Relaxed point defects in CaV2O6 (C2/m)

Each is one defect in a periodic cell, named by the atoms that it adds and removes. Nearby atoms may have rearranged, and its site needn't be the most stable one. Unless it was free, the lattice is the bulk crystal's, which may come from another functional.

One interstitial Cu atom (Ca6CuO36V12, net moment 1 μB), relaxed in r2SCAN with the lattice free:
55
Lattice="-3.5069 -5.4687 -6.9909 3.507 -5.4687 6.991 -17.464 -0.0001 -14.1988" pbc="T T T"
O -19.04 -5.47 -18.383
O -16.222 -9.126 -13.21
O -16.296 -5.378 -13.108
O -16.296 -1.936 -13.108
O -13.691 -5.603 -12.408
O -13.691 -1.711 -12.408
O -13.679 -9.126 -12.328
V -15.231 -9.126 -11.856
V -15.207 -5.494 -11.837
V -15.207 -1.82 -11.837
O -15.533 -7.313 -11.392
O -10.485 -5.506 -11.359
O -15.228 -3.657 -11.286
O -10.944 -3.657 -10.002
O -10.639 -7.313 -9.896
V -10.965 -5.494 -9.451
V -10.965 -1.82 -9.451
V -10.941 -9.126 -9.432
O -12.493 -9.126 -8.96
O -12.481 -5.603 -8.88
O -12.481 -1.711 -8.881
O -9.876 -5.378 -8.181
O -9.876 -1.936 -8.181
O -9.95 -9.126 -8.078
Ca -8.766 -7.269 -7.251
Ca -8.662 -3.657 -7.112
Ca -3.45 -5.513 -6.829
O -7.535 -5.503 -6.272
O -7.535 -1.811 -6.272
O -7.709 -9.126 -6.244
O -5.096 -9.126 -5.169
O -5.063 -5.461 -5.172
O -5.063 -1.853 -5.172
V -6.806 -9.126 -4.847
V -6.651 -5.475 -4.841
V -6.651 -1.839 -4.841
O -6.979 -7.276 -4.368
O -7.015 -3.657 -4.389
Cu -4.354 -9.126 -3.545
O -7.132 -5.47 -2.906
O -1.73 -7.276 -2.721
O -1.694 -3.657 -2.701
V -1.903 -9.126 -2.242
V -2.057 -5.475 -2.249
V -2.057 -1.839 -2.249
O -3.613 -9.126 -1.92
O -3.646 -5.461 -1.917
O -3.646 -1.853 -1.917
O -1 -9.126 -0.845
O -1.173 -5.503 -0.817
O -1.173 -1.81 -0.817
Ca -5.259 -5.513 -0.26
Ca -0.047 -3.657 0.023
Ca 0.057 -7.269 0.162
O 1.777 -5.506 4.27
